Relaxed surfaces of Ta3PtGa2C (Fd-3m)

Miller indices refer to the conventional cell with roughly a = 11.7 Å. A slab's termination, or an adsorbate's site, needn't be the most stable one. Unless it was free, the lattice is the bulk crystal's, which may come from another functional.

A (211) slab (20 C, 40 Ga, 20 Pt and 60 Ta atoms), relaxed in r2SCAN with the first 52 atoms held:
140
Lattice="8.3009 0 0 0 20.333 0 0 0 26.8813" pbc="T T F"
Ta 4.715 1.308 11.37
Ta 7.737 1.308 11.37
Ga 4.798 8.208 11.418
Ga 7.653 8.208 11.418
Ta 4.715 16.558 11.37
Ta 7.737 16.558 11.37
Ga 2.075 14.985 11.495
Ta 2.075 3.002 11.591
Ta 2.075 8.086 11.591
Pt 2.075 0 12.243
C 6.226 0 12.243
Ga 6.226 5.876 12.243
C 2.075 10.166 12.243
Pt 6.226 10.166 12.243
Ga 6.226 14.457 12.243
Ta 2.075 12.247 12.894
Ta 2.075 17.331 12.894
Ga 2.075 5.348 12.99
Ta 4.715 3.775 13.115
Ta 7.737 3.775 13.115
Ga 4.798 12.125 13.067
Ga 7.653 12.125 13.067
Ta 4.715 19.025 13.115
Ta 7.737 19.025 13.115
Pt 0 6.778 13.441
Pt 4.15 6.778 13.441
C 0 16.944 13.441
C 4.15 16.944 13.441
Ga 0.647 1.43 13.814
Ga 3.503 1.43 13.814
Ta 0.564 9.78 13.767
Ta 3.586 9.78 13.767
Ta 0.564 14.863 13.767
Ta 3.586 14.863 13.767
Ga 6.226 8.208 13.891
Ta 6.226 1.308 13.987
Ta 6.226 16.558 13.987
Pt 2.075 3.389 14.639
C 6.226 3.389 14.639
Ga 2.075 7.679 14.639
C 2.075 13.555 14.639
Pt 6.226 13.555 14.639
Ga 2.075 19.432 14.639
Ta 6.226 5.47 15.29
Ta 6.226 10.553 15.29
Ga 6.226 18.903 15.386
Ga 0.647 5.348 15.463
Ga 3.503 5.348 15.463
Ta 0.564 12.247 15.511
Ta 3.586 12.247 15.511
Ta 0.564 17.331 15.511
Ta 3.586 17.331 15.511
Ga 6.226 19.382 7.58
C 2.075 3.514 7.745
Pt 6.226 3.811 7.967
Ga 4.74 5.795 7.954
Ga 7.711 5.795 7.954
Ga 2.075 18.995 8.127
Ta 2.075 5.492 8.191
Ta 2.075 10.384 8.379
C 4.249 10.121 8.504
C 8.203 10.121 8.504
Ta 4.776 12.169 8.547
Ta 7.675 12.169 8.547
Ta 4.65 17.469 8.576
Ta 7.802 17.469 8.576
Ga 6.226 1.475 8.816
Ga 0.561 14.92 8.805
Ga 3.589 14.92 8.805
Pt 4.217 20.319 8.828
Pt 8.235 20.319 8.828
Ta 0.505 3.033 8.925
Ta 3.646 3.033 8.925
Ta 0.537 8.108 9.03
Ta 3.614 8.108 9.03
Ta 6.226 9.733 9.334
Ta 6.226 14.72 9.34
Ga 2.075 12.806 9.463
Pt 2.075 16.863 9.732
Ga 2.075 0.922 9.783
C 2.075 6.812 9.844
Pt 6.226 6.851 9.779
C 6.226 16.856 9.837
Ta 6.226 3.762 10.53
Ta 6.226 18.96 10.565
Ta 0.547 5.481 10.692
Ta 3.603 5.481 10.692
Ta 0.552 10.638 10.727
Ta 3.599 10.638 10.727
Ga 6.226 12.13 10.699
Ga 0.693 18.852 10.711
Ga 3.458 18.852 10.711
C 0.007 3.389 10.996
C 4.143 3.389 10.996
Pt 0.046 13.566 11.073
Pt 4.104 13.566 11.073
C 0.004 10.165 15.835
C 4.146 10.165 15.835
Pt 0.041 20.278 15.89
Pt 4.11 20.278 15.89
Ta 4.663 2.992 16.111
Ta 7.789 2.992 16.111
Ta 4.679 8.045 16.092
Ta 7.773 8.045 16.092
Ga 4.825 15.006 16.202
Ga 7.627 15.006 16.202
Ga 2.075 1.447 16.261
Ta 2.075 14.9 16.322
Ta 2.075 9.734 16.427
Ga 6.226 0.894 16.876
C 6.226 6.787 17.014
C 2.075 17.006 17
Ga 6.226 12.635 17.106
Pt 6.226 16.98 17.093
Pt 2.075 6.687 17.174
Ta 2.075 3.823 17.557
Ta 4.718 10.484 17.837
Ta 7.734 10.484 17.837
Ta 2.075 19.058 17.848
Ta 4.697 5.496 17.859
Ta 7.755 5.496 17.859
Ga 2.075 11.882 18.04
Pt 0.082 13.482 18.075
Pt 4.069 13.482 18.075
Ga 4.802 18.906 18.195
Ga 7.65 18.906 18.195
Ta 0.564 16.398 18.329
Ta 3.586 16.398 18.329
Ta 0.474 1.369 18.445
Ta 3.677 1.369 18.445
C 0.079 3.487 18.362
C 4.071 3.487 18.362
Ta 6.226 3.133 18.511
Ta 6.226 8.161 18.583
Ga 0.627 8.133 18.704
Ga 3.524 8.133 18.704
Ga 6.226 14.895 18.759
C 2.075 0.337 19.126
Pt 6.226 0.496 19.259
Ga 2.075 14.389 19.291

A (110) slab (12 C, 24 Ga, 12 Pt and 36 Ta atoms), relaxed in r2SCAN with the first 28 atoms held:
84
Lattice="8.3009 0 0 0 11.7393 0 0 0 25.9236" pbc="T T F"
Ga 2.075 5.412 11.6
Ga 6.226 6.327 11.6
Ta 4.715 1.467 11.684
Ta 7.737 1.467 11.684
Ta 0.564 10.272 11.684
Ta 3.586 10.272 11.684
Pt 2.075 2.935 12.248
C 6.226 2.935 12.248
C 2.075 8.804 12.248
Pt 6.226 8.804 12.248
Ta 4.715 4.402 12.812
Ta 7.737 4.402 12.812
Ta 0.564 7.337 12.812
Ta 3.586 7.337 12.812
Ga 2.075 0.458 12.895
Ga 6.226 11.281 12.895
Pt 0 0 14.323
Pt 4.15 0 14.323
Ta 6.226 2.266 14.323
Ga 0.647 2.477 14.323
Ga 3.503 2.477 14.323
Ta 2.075 5.2 14.323
C 0 5.87 14.323
C 4.15 5.87 14.323
Ta 6.226 6.539 14.323
Ga 4.798 9.262 14.323
Ga 7.653 9.262 14.323
Ta 2.075 9.474 14.323
Ga 2.075 5.233 7.21
Ga 6.226 6.506 7.21
Ga 2.075 0.506 7.44
Ga 6.226 11.233 7.44
Ta 4.584 4.428 7.891
Ta 7.868 4.428 7.891
Ta 0.433 7.311 7.891
Ta 3.717 7.311 7.891
C 6.226 3.048 7.988
C 2.075 8.692 7.988
Pt 2.075 2.879 8.098
Pt 6.226 8.86 8.098
Ta 4.773 1.518 8.64
Ta 7.678 1.518 8.64
Ta 0.623 10.221 8.64
Ta 3.527 10.221 8.64
C 0 0 10.122
C 4.15 0 10.122
Ta 2.075 0.674 10.18
Ga 0.675 3.4 10.16
Ga 3.476 3.4 10.16
Ta 6.226 3.713 10.207
Pt 0 5.87 10.239
Pt 4.15 5.87 10.239
Ta 2.075 8.026 10.207
Ga 4.825 8.339 10.16
Ga 7.626 8.339 10.16
Ta 6.226 11.065 10.18
Ga 2.075 0.414 15.743
Ga 6.226 11.325 15.743
Ta 4.696 4.408 15.852
Ta 7.755 4.408 15.852
Ta 0.545 7.332 15.852
Ta 3.605 7.332 15.852
Pt 2.075 2.927 16.361
C 6.226 2.935 16.379
C 2.075 8.804 16.379
Pt 6.226 8.812 16.361
Ta 4.704 1.49 17.081
Ta 7.747 1.49 17.081
Ga 2.075 5.33 17.082
Ga 6.226 6.409 17.082
Ta 0.554 10.249 17.081
Ta 3.597 10.249 17.081
Ta 6.226 3.856 18.251
Pt 0 5.87 18.289
Pt 4.15 5.87 18.289
Ta 2.075 7.883 18.251
Ta 2.075 0.713 18.356
Ta 6.226 11.026 18.356
C 0 0 18.46
C 4.15 0 18.46
Ga 0.699 3.386 18.676
Ga 3.452 3.386 18.676
Ga 4.849 8.353 18.676
Ga 7.602 8.353 18.676

A (100) slab (8 C, 16 Ga, 8 Pt and 24 Ta atoms), relaxed in r2SCAN:
56
Lattice="8.3009 0 0 0 8.3009 0 0 0 26.6393" pbc="T T F"
Ta 4.62 2.322 7.833
Ta 7.831 5.979 7.833
Ga 0.669 0.132 8.218
Ga 3.481 8.169 8.218
Ta 6.226 0 8.609
C 6.313 2.145 8.908
C 6.139 6.156 8.908
Pt 2.199 1.968 9.016
Pt 1.952 6.333 9.016
Ga 0.627 3.948 9.116
Ga 3.523 4.353 9.116
Ta 6.226 4.15 9.681
Ta 4.645 1.516 10.424
Ta 7.797 1.604 10.352
Ta 4.654 6.697 10.352
Ta 7.807 6.785 10.424
Ta 2.075 0 11.254
Ga 2.07 2.753 11.382
Ga 2.081 5.548 11.382
C 0.006 0.052 11.852
Pt 4.137 4.142 11.885
Pt 0.013 4.159 11.885
C 4.144 8.249 11.852
Ga 6.23 2.724 12.283
Ga 6.221 5.576 12.283
Ta 6.226 0 12.506
Ta 0.543 1.546 13.333
Ta 3.621 1.532 13.306
Ta 0.529 6.768 13.306
Ta 3.608 6.755 13.333
Ta 2.075 4.15 14.133
Ga 4.8 4.146 14.356
Ga 7.652 4.155 14.356
C 2.127 2.069 14.787
Pt 6.234 2.062 14.754
C 2.023 6.232 14.787
Pt 6.217 6.239 14.754
Ga 4.828 0.005 15.257
Ga 7.623 8.295 15.257
Ta 2.075 0 15.385
Ta 0.559 2.569 16.215
Ta 3.591 5.731 16.215
Ta 3.679 2.579 16.287
Ta 0.471 5.722 16.287
Ta 6.226 4.15 16.958
Ga 6.024 1.448 17.524
Ga 6.428 6.853 17.524
Pt 0.107 0.124 17.623
Pt 4.043 8.177 17.623
C 4.22 4.063 17.731
C 8.231 4.238 17.731
Ta 2.075 4.15 18.03
Ga 2.207 1.406 18.421
Ga 1.943 6.895 18.421
Ta 8.054 2.545 18.806
Ta 4.397 5.756 18.806

A (111) slab (8 C, 16 Ga, 8 Pt and 24 Ta atoms), relaxed in r2SCAN with the first 21 atoms held:
56
Lattice="8.3009 0 0 -4.1505 7.1888 0 0 0 26.883" pbc="T T F"
Pt 0 0 11.225
Pt 4.15 0 11.225
Pt -2.075 3.594 11.225
C 2.075 3.594 11.225
Ga 6.226 1.198 12.127
Ta 0.564 2.722 12.533
Ta 3.586 2.722 12.533
Ta 2.075 5.339 12.533
Ga 2.075 0.451 12.655
Ga -0.647 5.166 12.655
Ga 4.798 5.166 12.655
Ta 4.715 0.326 14.228
Ta 7.737 0.326 14.228
Ta 6.226 2.943 14.228
C 0 2.396 14.614
C 4.15 2.396 14.614
Pt -2.075 5.991 14.614
C 2.075 5.991 14.614
Ta 2.075 1.85 15
Ta 0.564 4.467 15
Ta 3.586 4.467 15
Ta 0.591 2.738 7.638
Ta 3.559 2.738 7.638
Ta 2.075 5.308 7.638
C 2.075 1.126 7.682
C -0.063 4.829 7.682
C 4.213 4.829 7.682
Pt 6.226 1.198 7.841
Ta -2.075 4.208 8.282
Ta -3.619 6.882 8.282
Ta -0.532 6.882 8.282
Ga -0.663 2.013 9.794
Ga 4.814 2.013 9.794
Ga 2.075 6.757 9.794
Ta 2.075 1.815 9.969
Ta 0.535 4.484 9.969
Ta 3.616 4.484 9.969
Ga -2.075 5.991 10.305
Ga -2.075 4.342 16.56
Ga -3.503 6.815 16.56
Ga -0.648 6.815 16.56
Ta -0.556 2.075 16.734
Ta 4.706 2.075 16.734
Ta 2.075 6.632 16.734
Ga 2.075 3.594 17.158
Pt 2.075 1.172 18.022
C 6.226 1.198 17.989
Pt -0.023 4.806 18.022
Pt 4.173 4.806 18.022
Ta 4.655 0.291 19.062
Ta 7.796 0.291 19.062
Ta 6.226 3.011 19.062
Ga -2.075 5.991 19.069
Ga 0.683 2.791 19.592
Ga 3.467 2.791 19.592
Ga 2.075 5.201 19.592

A (211) slab (20 C, 40 Ga, 20 Pt and 60 Ta atoms), relaxed in r2SCAN with the first 47 atoms held:
140
Lattice="8.3009 0 0 0 20.333 0 0 0 26.2296" pbc="T T F"
C 2.075 0 11.591
Pt 6.226 0 11.591
Ga 2.075 5.876 11.591
Pt 2.075 10.166 11.591
C 6.226 10.166 11.591
Ga 2.075 14.457 11.591
Ta 6.226 12.247 12.243
Ta 6.226 17.331 12.243
Ga 6.226 5.348 12.338
Ga 0.647 12.125 12.415
Ga 3.503 12.125 12.415
Ta 0.564 3.775 12.463
Ta 3.586 3.775 12.463
Ta 0.564 19.025 12.463
Ta 3.586 19.025 12.463
Pt 0 6.778 12.789
Pt 4.15 6.778 12.789
C 0 16.944 12.789
C 4.15 16.944 12.789
Ta 4.715 9.78 13.115
Ta 7.737 9.78 13.115
Ta 4.715 14.863 13.115
Ta 7.737 14.863 13.115
Ga 4.798 1.43 13.163
Ga 7.653 1.43 13.163
Ga 2.075 8.208 13.24
Ta 2.075 1.308 13.335
Ta 2.075 16.558 13.335
C 2.075 3.389 13.987
Pt 6.226 3.389 13.987
Ga 6.226 7.679 13.987
Pt 2.075 13.555 13.987
C 6.226 13.555 13.987
Ga 6.226 19.432 13.987
Ta 2.075 5.47 14.639
Ta 2.075 10.553 14.639
Ga 2.075 18.903 14.735
Ga 4.798 5.348 14.811
Ga 7.653 5.348 14.811
Ta 4.715 12.247 14.859
Ta 7.737 12.247 14.859
Ta 4.715 17.331 14.859
Ta 7.737 17.331 14.859
Pt 0 0 15.185
Pt 4.15 0 15.185
C 0 10.166 15.185
C 4.15 10.166 15.185
Ga 6.226 18.995 7.313
Ga 0.618 5.434 7.53
Ga 3.533 5.434 7.53
Ta 6.226 5.435 7.643
Ta 6.226 10.338 7.73
C 0.095 10.083 7.859
C 4.055 10.083 7.859
Ta 0.632 12.139 7.881
Ta 3.518 12.139 7.881
Ta 0.391 17.489 7.961
Ta 3.76 17.489 7.961
Ga 4.71 14.881 8.124
Ga 7.741 14.881 8.124
Ga 2.075 1.628 8.18
Pt 0.182 20.27 8.216
Pt 3.969 20.27 8.216
Ta 4.791 3.093 8.407
Ta 7.66 3.093 8.407
Ta 4.691 8.047 8.376
Ta 7.761 8.047 8.376
Ta 2.075 9.712 8.686
Ta 2.075 14.736 8.682
Ga 6.226 12.779 8.814
Ga 6.226 0.88 8.965
Pt 6.226 16.88 9.026
Pt 2.075 6.848 9.074
C 2.075 16.914 9.095
C 6.226 6.787 9.239
Ta 2.075 3.794 9.821
Ta 2.075 18.979 9.874
Ga 2.075 12.133 10.04
Ta 4.678 5.516 10.141
Ta 7.774 5.516 10.141
Ta 4.705 10.627 10.073
Ta 7.746 10.627 10.073
Ga 4.859 18.852 10.07
Ga 7.592 18.852 10.07
C 4.163 3.399 10.396
C 8.288 3.399 10.396
Pt 4.201 13.558 10.423
Pt 8.25 13.558 10.423
Ta 0.594 1.33 10.673
Ta 3.557 1.33 10.673
Ta 0.592 16.526 10.681
Ta 3.558 16.526 10.681
Ga 0.643 8.222 10.762
Ga 3.507 8.222 10.762
Ga 6.226 15.011 10.785
Ta 6.226 2.94 11.018
Ta 6.226 8.079 10.987
Ta 0.511 2.999 15.447
Ta 3.639 2.999 15.447
Ga 0.684 15.031 15.527
Ga 3.466 15.031 15.527
Ga 6.226 1.424 15.597
Ta 0.501 8.051 15.554
Ta 3.649 8.051 15.554
Ta 6.226 9.788 15.708
Ta 6.226 14.892 15.673
Ga 2.075 0.903 16.229
Pt 6.226 6.842 16.291
C 6.226 17.001 16.339
C 2.075 6.723 16.399
Ga 2.075 12.645 16.44
Pt 2.075 17.006 16.45
Ta 6.226 3.736 16.94
Ta 6.226 19.039 17.212
Ta 0.508 5.453 17.257
Ta 3.643 5.453 17.257
Ta 0.502 10.526 17.27
Ta 3.649 10.526 17.27
Ga 6.226 12.12 17.342
Pt 4.201 13.575 17.422
Pt 8.25 13.575 17.422
Ga 0.648 18.929 17.513
Ga 3.502 18.929 17.513
C 4.199 3.398 17.693
C 8.252 3.398 17.693
Ta 4.707 16.429 17.671
Ta 7.745 16.429 17.671
Ta 4.639 1.316 17.789
Ta 7.812 1.316 17.789
Ta 2.075 3.112 17.872
Ta 2.075 8.116 17.984
Ga 2.075 14.92 18.102
Ga 4.729 7.853 18.329
Ga 7.722 7.853 18.329
Pt 6.226 9.85 18.306
C 2.075 10.087 18.446
C 6.226 0.294 18.512
Pt 2.075 0.494 18.611
Ga 6.226 5.837 18.697
Ga 6.226 14.464 18.67

A (311) slab (12 C, 24 Ga, 12 Pt and 36 Ta atoms), relaxed in r2SCAN with the first 31 atoms held:
84
Lattice="8.3009 0 0 -4.1505 13.7655 0 0 0 26.5415" pbc="T T F"
Ga 2.075 6.022 11.818
Ta 0.564 10.522 11.811
Ta 3.586 10.522 11.811
Pt 2.075 0.626 12.012
C 6.226 0.626 12.012
Pt 0 7.508 12.012
Pt 4.15 7.508 12.012
Ta -0.564 4.495 12.214
Ta 4.715 4.495 12.214
Ga -2.075 8.995 12.207
Ga 2.075 8.605 13.035
Ta 0.564 13.255 13.099
Ta 3.586 13.255 13.099
Ta -2.075 11.548 13.177
Ga 0.647 2.308 13.311
Ga 3.503 2.308 13.311
Ta 6.226 2.217 13.503
Pt 2.075 4.38 13.782
C 6.226 4.38 13.782
C 0 11.263 13.782
C 4.15 11.263 13.782
Ta 6.226 6.542 14.062
Ga 0.647 6.452 14.253
Ga 3.503 6.452 14.253
Ta 2.075 10.977 14.388
Ga 2.075 0.155 14.529
Ta -0.564 9.27 14.465
Ta 4.715 9.27 14.465
Ta -0.564 4.265 15.35
Ta 4.715 4.265 15.35
Ga 2.075 13.53 15.357
Ga 2.075 12.716 7.587
Ga -2.075 12.367 8.168
Ga 6.226 1.689 8.287
Ta 0.567 3.099 8.44
Ta 3.583 3.099 8.44
Pt 4.242 0.076 8.636
Pt 8.209 0.076 8.636
Pt 6.226 6.448 8.656
Ta 0.509 10.963 8.897
Ta 3.642 10.963 8.897
Ga -0.533 8.409 9.298
Ga 4.682 8.408 9.297
Ga 2.075 1.109 9.398
Ta 0.591 5.736 9.566
Ta 3.56 5.736 9.566
Ta 6.226 3.985 9.693
Ta 2.075 8.383 10.124
Pt -2.075 10.524 10.109
C 2.075 10.552 10.248
C 0.011 3.772 10.299
C 4.14 3.772 10.299
Ta 2.075 12.734 10.619
Ga -3.451 12.668 10.741
Ga -0.7 12.668 10.741
Ta 4.709 1.723 10.895
Ta 7.742 1.723 10.895
Ta 2.075 3.425 10.96
Ga 6.226 6.464 11.072
Pt -0.032 1.301 15.536
Pt 4.183 1.301 15.536
Ga 2.075 2.756 15.639
C -2.075 8.145 15.571
Pt 2.075 8.067 15.646
Ta -0.494 11.999 15.821
Ta 4.644 11.999 15.821
Ta 2.075 5.308 16.581
Ta -0.532 7.04 16.603
Ta 4.682 7.04 16.604
Ta -2.075 9.804 16.909
Ga 6.226 2.275 17.01
Pt 2.075 11.705 17.042
Ga 0.635 9.621 17.085
Ga 3.516 9.621 17.085
C -2.075 11.92 17.224
Ta 2.076 0.336 17.381
C 0.094 5.132 17.454
C 4.056 5.132 17.454
Ta 6.226 4.862 17.639
Ga 4.858 0.011 17.818
Ga 7.594 0.011 17.818
Ta 0.571 3.063 17.775
Ta 3.58 3.063 17.775
C 2.075 1.971 18.661

A (331) slab (16 C, 32 Ga, 16 Pt and 48 Ta atoms), relaxed in r2SCAN with the first 43 atoms held:
112
Lattice="8.3009 0 0 4.1505 18.0914 0 0 0 25.0479" pbc="T T F"
Ga 2.075 6.547 10.445
Ta 6.226 0.301 10.45
Ta 6.226 15.536 11.124
Ga 8.948 15.741 11.075
Ga 11.804 15.741 11.075
Ta 3.586 8.699 11.183
Ta 8.865 8.699 11.183
Ta 4.715 2.727 11.431
Ta 7.737 2.727 11.431
Pt 2.075 4.285 11.643
C 6.226 4.285 11.643
Pt 4.15 13.331 11.643
Pt 8.301 13.331 11.643
Ta 4.715 5.843 11.856
Ta 7.737 5.843 11.856
Ta 4.715 17.962 12.104
Ta 7.737 17.962 12.104
Ga 4.798 10.92 12.212
Ga 7.653 10.92 12.212
Ta 10.376 11.125 12.163
Ga 2.075 2.022 12.842
Ta 6.226 8.269 12.836
Ga 10.376 14.104 12.928
C 4.15 7.617 12.99
C 8.301 7.617 12.99
C 6.226 16.663 12.99
Pt 10.376 16.663 12.99
Ga 6.226 1.131 13.052
Ta 2.075 6.966 13.143
Ga 6.226 13.212 13.138
Ta 6.226 4.109 13.817
Ga 3.503 4.315 13.768
Ga 8.948 4.315 13.768
Ta 4.715 15.364 13.876
Ta 7.737 15.364 13.876
Ta 3.586 9.392 14.124
Ta 8.865 9.392 14.124
Pt 4.15 1.904 14.336
Pt 8.301 1.904 14.336
Pt 6.226 10.95 14.336
C 10.376 10.95 14.336
Ta 3.586 12.508 14.549
Ta 8.865 12.508 14.549
Ga 2.075 0.755 7.493
Ga 2.075 5.753 7.623
Ga 6.226 6.705 7.629
C 4.174 12.566 7.646
C 8.278 12.567 7.646
Ta 10.377 13.083 7.665
Ga 10.376 17.795 7.777
Pt 2.075 3.162 7.875
C 6.225 3.174 7.866
Ta 6.226 11.801 7.914
Ga 4.864 9.165 8.137
Ga 7.587 9.166 8.137
Ta 4.711 1.94 8.463
Ta 7.74 1.94 8.463
Ta 2.075 8.721 8.681
Pt 10.375 15.575 8.833
C 6.226 15.67 8.761
Ta 4.698 14.196 8.903
Ta 7.754 14.196 8.903
Pt 4.133 6.792 8.993
Pt 8.319 6.792 8.993
Ta 4.746 17.2 9.146
Ta 7.706 17.2 9.145
Ta 3.634 11.271 9.301
Ta 8.818 11.271 9.301
Ta 6.225 4.457 9.409
Ga 3.547 4.327 9.5
Ga 8.903 4.327 9.5
Ta 2.075 1.556 10.156
Ga 10.376 13.392 10.23
C 4.151 0.931 10.275
C 8.3 0.931 10.275
Ga 6.226 7.474 10.256
Pt 6.226 9.974 10.34
C 10.376 10.045 10.293
Ga 6.226 12.532 10.409
Ta 4.73 6.512 14.788
Ta 7.721 6.512 14.787
Ta 6.226 17.873 14.807
Ga 8.981 17.619 14.873
Ga 11.772 17.619 14.873
Ga 6.225 8.753 15.545
Ta 10.376 15.076 15.56
C 6.226 5.159 15.665
Pt 2.075 5.282 15.668
C 4.142 14.318 15.684
C 8.31 14.318 15.684
Ga 2.075 7.811 15.826
Ta 6.226 13.622 15.876
Ta 4.621 3.879 16.365
Ta 7.83 3.878 16.365
Ta 10.377 10.8 16.473
Ga 4.895 10.986 16.712
Ga 7.557 10.986 16.712
Ta 4.794 16.114 16.695
Ta 7.657 16.114 16.694
Pt 4.173 8.518 16.844
Pt 8.277 8.517 16.843
Ta 0.429 0.979 16.891
Ta 3.721 0.979 16.891
Ga 2.075 3.095 16.957
Pt 10.376 17.505 16.973
C 6.226 17.692 17.147
Ta 6.226 6.442 17.291
Ta 3.465 13.166 17.269
Ta 8.988 13.165 17.268
Ga 6.225 1.946 17.385
Ga 3.578 6.147 17.63
Ga 8.873 6.147 17.63

A (100) slab (8 C, 16 Ga, 8 Pt and 24 Ta atoms), relaxed in r2SCAN with the first 23 atoms held:
56
Lattice="8.3009 0 0 0 8.3009 0 0 0 25.8411" pbc="T T F"
Ta 2.075 0 11.183
Ga 2.075 2.723 11.394
Ga 2.075 5.578 11.394
C 0 0 11.852
C 4.15 0 11.852
Pt 0 4.15 11.852
Pt 4.15 4.15 11.852
Ga 6.226 2.723 12.31
Ga 6.226 5.578 12.31
Ta 6.226 0 12.521
Ta 0.564 1.511 13.32
Ta 3.586 1.511 13.32
Ta 0.564 6.79 13.32
Ta 3.586 6.79 13.32
Ta 2.075 4.15 14.118
Ga 4.798 4.15 14.329
Ga 7.653 4.15 14.329
C 2.075 2.075 14.787
Pt 6.226 2.075 14.787
C 2.075 6.226 14.787
Pt 6.226 6.226 14.787
Ga 4.798 0 15.245
Ga 7.653 0 15.245
Ta 4.849 2.672 7.569
Ta 7.602 2.672 7.569
Ta 4.849 5.629 7.569
Ta 7.602 5.629 7.569
Ga 0.63 0 8.075
Ga 3.521 0 8.075
Ta 6.226 0 8.339
Pt 2.075 1.927 8.97
C 6.226 2.078 9.021
C 6.226 6.223 9.021
Pt 2.075 6.374 8.97
Ga 0.738 4.15 9.269
Ga 3.413 4.15 9.269
Ta 6.226 4.15 9.758
Ta 4.663 1.51 10.373
Ta 7.789 1.51 10.373
Ta 4.663 6.791 10.373
Ta 7.789 6.791 10.373
Ta 2.075 0 15.363
Ta 0.469 2.514 16.306
Ta 3.681 2.514 16.306
Ta 0.469 5.787 16.306
Ta 3.681 5.787 16.306
Ta 6.226 4.15 16.828
Ga 6.226 1.394 17.462
C 4.157 4.15 17.537
C 8.294 4.15 17.537
Ga 6.226 6.907 17.462
Pt 0.084 0 17.556
Pt 4.066 0 17.556
Ta 2.075 4.15 18.038
Ga 2.075 1.357 18.29
Ga 2.075 6.944 18.29
